Relaxed structures: AlAs0.8125Sb0.1875/AlAs on AlAs0.8125Sb0.1875(001)

Each layer is strained to the substrate's lattice, and an alloy is one quasirandom cell.

A superlattice of the two layers (Al48As44Sb4), relaxed in r2SCAN:
96
Lattice="8.1445 0 0 0 8.1445 0 0 0 33.9883" pbc="T T T"
Al 0 0.027 0.736
Al 0 4.046 0.736
Al 4.072 0.002 0.761
Al 4.072 4.07 0.761
As 2.024 0.024 2.146
As 6.12 0.024 2.146
As 2.024 4.048 2.146
As 6.12 4.048 2.146
Al 1.948 6.108 3.497
Al 6.197 6.108 3.497
Al 2.041 2.036 3.59
Al 6.104 2.036 3.59
As 0 2.036 4.974
As 4.072 2.036 5.024
As 0 6.108 4.975
Sb 4.072 6.108 5.02
Al 0 0.006 6.374
Al 0 4.067 6.374
Al 4.072 0.095 6.531
Al 4.072 3.977 6.531
As 1.978 0.015 7.85
As 6.167 0.015 7.85
As 1.978 4.057 7.85
As 6.167 4.057 7.85
Al 1.932 6.108 9.243
Al 6.213 6.108 9.243
Al 1.917 2.036 9.261
Al 6.228 2.036 9.261
As 0 2.036 10.767
Sb 4.072 2.036 10.762
As 0 6.108 10.764
Sb 4.072 6.108 10.761
Al 0 0.015 12.175
Al 0 4.057 12.175
Al 4.072 -0.001 12.387
Al 4.072 4.073 12.387
As 1.97 0.019 13.677
As 6.174 0.019 13.677
As 1.97 4.053 13.677
As 6.174 4.053 13.677
Al 1.909 6.108 15.037
Al 6.236 6.108 15.037
Al 2.001 2.036 15.116
Al 6.143 2.036 15.116
As 4.072 2.036 16.495
Sb 4.072 6.108 16.502
As 0 2.036 16.555
As 0 6.108 16.565
Al 0 0.008 17.958
Al 4.072 0.1 18.008
Al 4.072 3.972 18.008
Al 0 4.064 17.958
As 2.023 0.02 19.381
As 6.121 0.02 19.381
As 2.023 4.052 19.381
As 6.121 4.052 19.381
Al 2.016 2.036 20.797
Al 6.128 2.036 20.797
Al 2.04 6.108 20.758
Al 6.104 6.108 20.758
As 0 2.036 22.205
As 4.072 2.036 22.17
As 0 6.108 22.157
As 4.072 6.108 22.161
Al 0 4.083 23.574
Al 4.072 4.074 23.564
Al 0 8.134 23.574
Al 4.072 8.143 23.564
As 2.038 4.076 24.965
As 6.106 4.076 24.965
As 2.038 8.141 24.965
As 6.106 8.141 24.965
Al 2.036 2.036 26.359
Al 6.108 2.036 26.359
Al 2.038 6.108 26.364
Al 6.107 6.108 26.364
As 0 2.036 27.757
As 4.072 2.036 27.757
As 0 6.108 27.758
As 4.072 6.108 27.757
Al 0 -0.001 29.155
Al 0 4.073 29.155
Al 4.072 4.075 29.152
Al 4.072 8.142 29.152
As 2.039 4.076 30.549
As 6.106 4.076 30.549
As 2.039 8.141 30.549
As 6.106 8.141 30.549
Al 2.046 2.036 31.936
Al 6.099 2.036 31.936
Al 2.036 6.108 31.954
Al 6.108 6.108 31.954
As 0 2.036 33.307
As 4.072 2.036 33.348
As 0 6.108 33.357
As 4.072 6.108 33.355
